Relaxed structures from a DFT study of O on Se's site in free-standing monolayer InSe

They can include metastable forms and reference structures, such as a clean host or a free molecule. Learned potentials proposed many of the starting structures, and made any amorphous part.

A slab (In72OSe71, charge -2), relaxed in r2SCAN+rVV10:
144
Lattice="24.0428 0 0 -12.0214 20.8217 0 0 0 21" pbc="T T F"
Se 0.005 2.315 7.725
Se 4.028 2.304 7.834
Se 20.025 2.305 7.837
Se -2.001 5.801 7.833
Se 2.008 5.8 7.839
Se -10 19.656 7.84
Se 10.007 19.656 7.839
Se 8.017 2.32 7.922
Se 12.026 2.319 7.931
Se 16.034 2.319 7.921
Se 6.017 5.785 7.908
Se 10.022 5.785 7.933
Se 14.027 5.785 7.932
Se 18.032 5.785 7.907
Se -4.008 9.252 7.916
Se 0.005 9.273 7.876
Se 4.015 9.251 7.918
Se 8.02 9.253 7.933
Se 12.025 9.254 7.94
Se 16.031 9.254 7.932
Se -6.011 12.723 7.929
Se -2.002 12.73 7.908
Se 2.01 12.73 7.908
Se 6.018 12.722 7.93
Se 10.022 12.722 7.933
Se 14.028 12.723 7.933
Se -8.015 16.193 7.918
Se -4 16.191 7.909
Se 0.004 16.196 7.915
Se 4.008 16.191 7.91
Se 8.023 16.193 7.919
Se 12.026 16.191 7.906
Se -5.99 19.656 7.88
Se -1.994 19.666 7.911
Se 2.002 19.666 7.911
Se 5.998 19.656 7.88
In 0.003 0.039 9.081
In 4.009 0.002 9.121
In 20.041 0.002 9.122
In 1.979 3.45 9.08
In -1.967 3.454 9.079
In 0.002 6.939 9.118
In 12.025 0 9.194
In 5.983 3.462 9.173
In 10.016 3.469 9.208
In 14.035 3.47 9.208
In 18.067 3.463 9.173
In -3.982 6.92 9.168
In 3.99 6.92 9.172
In 8.009 6.935 9.201
In 12.025 6.938 9.213
In 16.04 6.936 9.2
In -6.003 10.407 9.205
In -1.995 10.409 9.174
In 2.003 10.41 9.175
In 6.01 10.406 9.207
In 10.019 10.412 9.213
In 14.031 10.412 9.212
In -8.012 13.887 9.206
In -4.002 13.882 9.192
In 0.004 13.88 9.187
In 4.01 13.882 9.193
In 8.02 13.887 9.207
In 12.025 13.891 9.2
In -10.022 17.379 9.172
In -6.005 17.356 9.177
In -2.001 17.354 9.188
In 2.009 17.354 9.188
In 6.013 17.357 9.177
In 10.03 17.379 9.171
In -4.007 20.819 9.178
In 4.015 20.819 9.178
In 3.998 0.008 11.911
In 20.053 0.007 11.912
In 0.003 0.259 11.881
In -1.781 3.344 11.881
In 1.793 3.342 11.881
In 0.002 6.924 11.908
In 8.004 0.003 11.967
In 12.025 0.002 11.983
In 16.046 0.003 11.967
In 5.934 3.453 11.966
In 10.002 3.463 11.999
In 14.049 3.463 11.998
In 18.116 3.453 11.965
In -3.95 6.883 11.96
In 3.955 6.882 11.965
In 7.999 6.929 11.99
In 12.025 6.936 12.003
In 16.05 6.93 11.989
In -5.99 10.398 11.996
In -1.995 10.398 11.963
In 2.003 10.399 11.965
In 5.997 10.397 11.997
In 10.017 10.413 12.003
In 14.033 10.413 12.002
In -8.013 13.902 11.997
In -4.004 13.881 11.98
In 0.004 13.877 11.977
In 4.011 13.88 11.982
In 8.021 13.902 11.998
In 12.025 13.903 11.99
In -10.038 17.428 11.964
In -6.015 17.361 11.966
In -2.004 17.354 11.978
In 2.012 17.354 11.978
In 6.023 17.361 11.966
In 10.046 17.427 11.964
O 0.005 2.318 12.444
Se 3.879 2.308 13.185
Se 7.968 2.314 13.24
Se 16.083 2.314 13.241
Se 20.174 2.31 13.182
Se -1.933 5.671 13.178
Se 1.935 5.67 13.178
Se 5.981 5.766 13.243
Se 18.068 5.767 13.24
Se -3.977 9.212 13.237
Se 0.003 9.221 13.225
Se 3.985 9.212 13.24
Se -2 12.713 13.247
Se 2.006 12.713 13.249
Se -8.035 16.238 13.24
Se -4.012 16.2 13.249
Se 0.004 16.195 13.249
Se 4.02 16.2 13.249
Se 8.043 16.239 13.24
Se 12.026 16.232 13.242
Se -6.036 19.681 13.228
Se 2.017 19.671 13.25
Se 6.043 19.681 13.229
Se -10.079 19.783 13.178
Se 10.087 19.782 13.179
Se 12.026 2.312 13.262
Se 10.01 5.781 13.269
Se 14.04 5.781 13.268
Se 8.009 9.246 13.268
Se 16.042 9.247 13.267
Se 12.025 9.254 13.275
Se -6.004 12.726 13.26
Se 6.012 12.725 13.261
Se 10.024 12.736 13.268
Se 14.027 12.736 13.267
Se -2.009 19.67 13.25

A slab (In72OSe71, charge -2), relaxed in r2SCAN+rVV10:
144
Lattice="24.0428 0 0 -12.0214 20.8217 0 0 0 21" pbc="T T F"
Se 0.008 2.311 7.725
Se 4.03 2.302 7.835
Se 20.027 2.303 7.835
Se -1.998 5.798 7.835
Se 2.011 5.797 7.84
Se -9.998 19.653 7.841
Se 10.01 19.654 7.841
Se 8.019 2.317 7.922
Se 12.028 2.316 7.931
Se 16.037 2.318 7.921
Se 6.02 5.782 7.907
Se 10.025 5.783 7.933
Se 14.03 5.783 7.932
Se 18.035 5.783 7.909
Se -4.005 9.25 7.916
Se 4.018 9.249 7.918
Se 0.008 9.271 7.876
Se 8.022 9.252 7.933
Se 12.028 9.252 7.941
Se 16.033 9.253 7.932
Se -6.009 12.72 7.93
Se -1.999 12.728 7.909
Se 2.013 12.728 7.909
Se 6.021 12.72 7.931
Se 10.025 12.721 7.934
Se 14.03 12.721 7.934
Se -8.012 16.191 7.919
Se -3.997 16.188 7.91
Se 0.007 16.194 7.915
Se 4.011 16.188 7.91
Se 8.026 16.191 7.92
Se 12.028 16.189 7.906
Se -5.989 19.654 7.881
Se -1.992 19.664 7.91
Se 2.005 19.664 7.911
Se 6.001 19.654 7.88
In 0.007 0.037 9.082
In 4.011 0 9.122
In 20.043 0.001 9.122
In -1.964 3.45 9.078
In 1.981 3.447 9.081
In 0.005 6.937 9.119
In 5.985 3.46 9.173
In 10.019 3.467 9.208
In 14.037 3.467 9.208
In 18.071 3.46 9.174
In -3.979 6.918 9.169
In 3.993 6.917 9.172
In 8.011 6.933 9.201
In 12.028 6.936 9.213
In 16.042 6.934 9.2
In -6 10.405 9.206
In -1.992 10.407 9.174
In 2.006 10.408 9.176
In 6.013 10.404 9.207
In 10.022 10.41 9.213
In 14.034 10.41 9.213
In -8.01 13.885 9.208
In -4 13.88 9.192
In 0.007 13.878 9.187
In 4.013 13.88 9.193
In 8.022 13.885 9.208
In 12.027 13.889 9.201
In -10.019 17.377 9.173
In -6.003 17.353 9.177
In -1.998 17.351 9.188
In 2.012 17.351 9.188
In 6.016 17.355 9.178
In 10.034 17.377 9.174
In -4.004 20.816 9.179
In 0.007 20.819 9.194
In 4.018 20.817 9.179
In 4 0.007 11.912
In 20.055 0.006 11.912
In 0.007 0.256 11.884
In -1.78 3.34 11.881
In 1.792 3.339 11.883
In 0.006 6.921 11.909
In 8.008 0 11.968
In 12.028 -0.001 11.983
In 16.049 0.001 11.968
In 18.12 3.449 11.967
In 5.935 3.451 11.966
In 10.005 3.461 11.998
In 14.051 3.461 11.998
In -3.946 6.88 11.962
In 3.96 6.879 11.964
In 8.001 6.927 11.99
In 12.028 6.934 12.003
In 16.052 6.929 11.989
In -5.987 10.396 11.996
In -1.992 10.395 11.963
In 2.006 10.396 11.965
In 6 10.395 11.997
In 10.02 10.411 12.003
In 14.036 10.411 12.003
In -8.011 13.9 11.998
In -4.002 13.878 11.981
In 0.007 13.874 11.977
In 4.015 13.878 11.982
In 8.024 13.901 11.998
In 12.028 13.901 11.99
In -10.035 17.425 11.966
In -6.012 17.359 11.967
In -2.001 17.352 11.978
In 2.015 17.352 11.978
In 6.026 17.359 11.967
In 10.05 17.425 11.966
O 0.006 2.314 12.449
Se 3.88 2.307 13.186
Se 7.97 2.312 13.24
Se 16.085 2.312 13.241
Se 20.177 2.307 13.185
Se -1.928 5.666 13.179
Se 1.94 5.668 13.178
Se 5.984 5.763 13.243
Se 18.071 5.764 13.238
Se -3.974 9.209 13.238
Se 0.006 9.219 13.225
Se 3.988 9.209 13.24
Se -1.997 12.71 13.247
Se 2.009 12.711 13.249
Se -8.032 16.236 13.241
Se -4.009 16.198 13.249
Se 0.007 16.192 13.249
Se 4.023 16.198 13.25
Se 8.046 16.237 13.241
Se 12.029 16.229 13.245
Se -6.033 19.678 13.228
Se 2.02 19.668 13.249
Se 6.045 19.678 13.229
Se -10.076 19.78 13.18
Se 10.089 19.781 13.18
Se 12.028 2.31 13.262
Se 10.013 5.779 13.268
Se 14.043 5.778 13.269
Se 8.012 9.244 13.268
Se 16.045 9.245 13.268
Se 12.028 9.252 13.275
Se -6.002 12.723 13.26
Se 6.015 12.723 13.261
Se 10.027 12.734 13.268
Se 14.029 12.734 13.267
Se -2.006 19.668 13.25

A slab (In72OSe71), relaxed in rev-vdW-DF2:
144
Lattice="24.2958 0 0 -12.1479 21.0408 0 0 0 21" pbc="T T F"
Se 0 2.337 7.688
Se 4.067 2.333 7.837
Se 20.229 2.333 7.836
Se -2.03 5.863 7.837
Se 2.03 5.863 7.836
Se -10.111 19.859 7.836
Se 10.111 19.858 7.836
Se 8.101 2.342 7.907
Se 12.148 2.343 7.92
Se 16.196 2.342 7.908
Se 6.079 5.848 7.899
Se 10.125 5.846 7.925
Se 14.172 5.846 7.925
Se 18.218 5.847 7.9
Se -4.053 9.351 7.908
Se 0 9.371 7.87
Se 4.054 9.351 7.908
Se 8.101 9.352 7.925
Se 12.148 9.351 7.933
Se 16.195 9.352 7.925
Se -6.078 12.856 7.92
Se -2.027 12.863 7.901
Se 2.027 12.863 7.901
Se 6.078 12.856 7.919
Se 10.124 12.856 7.925
Se 14.172 12.856 7.925
Se -8.101 16.361 7.907
Se -4.046 16.361 7.901
Se 0 16.365 7.905
Se 4.047 16.361 7.901
Se 8.101 16.361 7.908
Se 12.148 16.359 7.898
Se -6.057 19.862 7.868
Se -2.019 19.871 7.9
Se 2.02 19.871 7.901
Se 6.057 19.862 7.869
In -0.001 0.043 9.054
In -1.986 3.484 9.051
In 1.986 3.485 9.051
In 0 7.019 9.133
In -8.094 21.037 9.131
In 8.094 21.037 9.132
In 12.148 -0.001 9.198
In 6.058 3.503 9.177
In 10.12 3.505 9.21
In 14.177 3.505 9.211
In 18.239 3.503 9.178
In -4.038 7.001 9.179
In 4.038 7.001 9.178
In 8.094 7.011 9.208
In 12.148 7.012 9.22
In 16.202 7.011 9.209
In -6.071 10.518 9.211
In -2.02 10.521 9.183
In 2.02 10.521 9.183
In 6.071 10.518 9.21
In 10.122 10.521 9.22
In 14.174 10.521 9.22
In -8.099 14.031 9.21
In -4.048 14.028 9.198
In 0 14.026 9.193
In 4.048 14.028 9.198
In 8.099 14.031 9.21
In 12.148 14.032 9.208
In -10.128 17.55 9.176
In -6.071 17.538 9.182
In -2.025 17.534 9.193
In 2.026 17.534 9.193
In 6.071 17.538 9.182
In 10.128 17.55 9.177
In -4.051 21.036 9.182
In 4.051 21.036 9.182
In 4.044 0.005 11.935
In 20.252 0.004 11.936
In 0 0.238 11.867
In -1.821 3.389 11.864
In 1.819 3.389 11.864
In 0 7.006 11.937
In 8.086 -0.001 11.987
In 12.148 0 12.003
In 16.21 -0.001 11.987
In 5.992 3.496 11.984
In 10.102 3.502 12.017
In 14.194 3.502 12.017
In 18.304 3.495 11.986
In -3.999 6.948 11.987
In 3.999 6.947 11.985
In 8.081 7.003 12.014
In 12.148 7.009 12.026
In 16.215 7.003 12.015
In -6.059 10.504 12.017
In -2.017 10.51 11.988
In 2.018 10.51 11.987
In 6.059 10.504 12.017
In 10.119 10.523 12.026
In 14.177 10.523 12.026
In -8.105 14.048 12.017
In -4.049 14.028 12.003
In 0 14.023 11.999
In 4.049 14.027 12.003
In 8.105 14.048 12.017
In 12.148 14.048 12.014
In -6.08 17.546 11.987
In -2.029 17.537 11.999
In 2.029 17.536 11.999
In 6.08 17.546 11.987
In -10.155 17.61 11.983
In 10.155 17.611 11.985
O -0.001 2.339 12.39
Se 3.901 2.334 13.21
Se 20.395 2.333 13.212
Se -1.946 5.718 13.211
Se 1.947 5.719 13.212
Se -10.193 20.003 13.209
Se 10.193 20.003 13.21
Se 8.041 2.338 13.272
Se 12.148 2.337 13.294
Se 16.255 2.338 13.273
Se 6.041 5.825 13.285
Se 10.111 5.841 13.306
Se 14.184 5.841 13.307
Se 18.255 5.825 13.285
Se -4.02 9.302 13.273
Se 0 9.321 13.269
Se 4.02 9.301 13.272
Se 8.089 9.343 13.306
Se 16.207 9.343 13.307
Se 12.148 9.352 13.312
Se -2.025 12.847 13.286
Se 2.024 12.846 13.285
Se -6.074 12.859 13.294
Se 6.074 12.858 13.294
Se 10.126 12.871 13.306
Se 14.17 12.871 13.306
Se -8.128 16.416 13.272
Se -4.06 16.372 13.285
Se 0 16.365 13.285
Se 4.06 16.371 13.285
Se 8.128 16.415 13.272
Se 12.148 16.404 13.284
Se -6.101 19.888 13.268
Se -2.036 19.878 13.285
Se 2.035 19.878 13.285
Se 6.101 19.887 13.269
